Relaxed structures: Mo0.25W0.75Te2 on PbI2

In the stack, the two sheets are strained by up to about 3% to share a cell.

The stack (I32Mo7Pb16Te56W21), relaxed in r2SCAN+rVV10:
132
Lattice="18.5046 0 0 -9.2523 16.0255 0 0 0 25.2251" pbc="T T F"
I 0.001 2.671 7.028
I 4.625 2.67 7.027
I 9.253 2.671 7.028
I 13.877 2.67 7.027
I -2.314 6.679 7.028
I 2.315 6.677 7.028
I 6.938 6.679 7.028
I 11.568 6.677 7.028
I -4.625 10.684 7.028
I -0.002 10.683 7.027
I 4.627 10.683 7.028
I 9.251 10.683 7.027
I -6.94 14.692 7.028
I -2.311 14.689 7.028
I 2.312 14.692 7.028
I 6.941 14.689 7.028
Pb 0.001 -0.001 8.886
Pb 4.625 0.003 8.883
Pb 9.253 -0.001 8.886
Pb 13.877 0.003 8.883
Pb -2.313 4.006 8.883
Pb 2.314 4.005 8.882
Pb 6.939 4.006 8.883
Pb 11.567 4.005 8.882
Pb -4.625 8.011 8.886
Pb -0.001 8.015 8.883
Pb 4.627 8.011 8.886
Pb 9.251 8.016 8.883
Pb -6.939 12.019 8.883
Pb -2.312 12.018 8.882
Pb 2.313 12.019 8.883
Pb 6.94 12.018 8.882
I 2.319 1.333 10.748
I 6.936 1.338 10.749
I 11.571 1.333 10.748
I 16.188 1.338 10.749
I -0.006 5.337 10.724
I 4.631 5.347 10.746
I 9.246 5.338 10.724
I 13.883 5.347 10.746
I -2.308 9.346 10.748
I 6.945 9.345 10.748
I 2.31 9.35 10.749
I 11.562 9.35 10.749
I -4.633 13.35 10.724
I 0.005 13.36 10.746
I 4.62 13.35 10.723
I 9.257 13.36 10.746
Te 4.278 0.931 14.608
Te 13.529 0.934 14.602
Te 0.964 2.078 14.609
Te 10.219 2.081 14.609
Te 6.918 3.23 14.603
Te 16.172 3.228 14.608
Te 3.611 4.363 14.61
Te 12.86 4.36 14.611
Te 0.312 5.516 14.63
Te 9.565 5.514 14.634
Te -2.989 6.659 14.602
Te 6.26 6.656 14.601
Te 2.955 7.795 14.612
Te 12.205 7.797 14.607
Te -0.349 8.942 14.602
Te 8.906 8.945 14.602
Te -3.662 10.093 14.613
Te 5.588 10.096 14.609
Te 2.296 11.241 14.603
Te 11.545 11.238 14.603
Te -1.019 12.378 14.611
Te 8.235 12.376 14.616
Te -4.309 13.527 14.63
Te 4.939 13.524 14.63
Te -7.619 14.673 14.602
Te 1.635 14.671 14.608
Te -1.672 15.805 14.607
Te 7.584 15.808 14.608
Mo 0.311 0.169 16.425
W 9.558 0.173 16.424
W 6.265 1.316 16.422
W 15.51 1.31 16.421
W 2.949 2.46 16.425
Mo 12.205 2.456 16.425
W -0.348 3.603 16.431
W 8.896 3.596 16.431
Mo 5.597 4.75 16.423
W 14.845 4.754 16.423
W 2.296 5.888 16.433
W 11.555 5.894 16.434
Mo -1.014 7.043 16.429
W 8.234 7.048 16.429
W -4.318 8.177 16.423
W 4.943 8.183 16.424
W 1.629 9.332 16.422
Mo 10.885 9.328 16.421
W -1.669 10.47 16.425
W 7.576 10.463 16.425
W -4.984 11.619 16.431
Mo 4.272 11.615 16.432
W 0.968 12.758 16.423
W 10.228 12.764 16.423
Mo -2.328 13.907 16.434
W 6.92 13.911 16.434
W -5.643 15.05 16.43
W 3.618 15.057 16.429
Te 4.277 0.935 18.237
Te 13.528 0.937 18.243
Te 0.971 2.074 18.245
Te 10.226 2.076 18.244
Te 6.914 3.225 18.243
Te 16.168 3.223 18.237
Te 3.619 4.364 18.244
Te 12.868 4.362 18.244
Te 0.308 5.515 18.247
Te 9.561 5.513 18.242
Te -2.994 6.656 18.242
Te 6.255 6.653 18.242
Te 2.955 7.805 18.238
Te 12.205 7.807 18.243
Te -0.35 8.945 18.242
Te 8.906 8.948 18.242
Te -3.655 10.088 18.239
Te 5.596 10.091 18.244
Te 2.292 11.236 18.242
Te 11.541 11.233 18.242
Te -1.011 12.379 18.244
Te 8.243 12.376 18.239
Te -4.314 13.526 18.247
Te 4.935 13.523 18.247
Te -7.624 14.67 18.243
Te 1.63 14.669 18.238
Te -1.673 15.815 18.244
Te 7.584 15.818 18.244
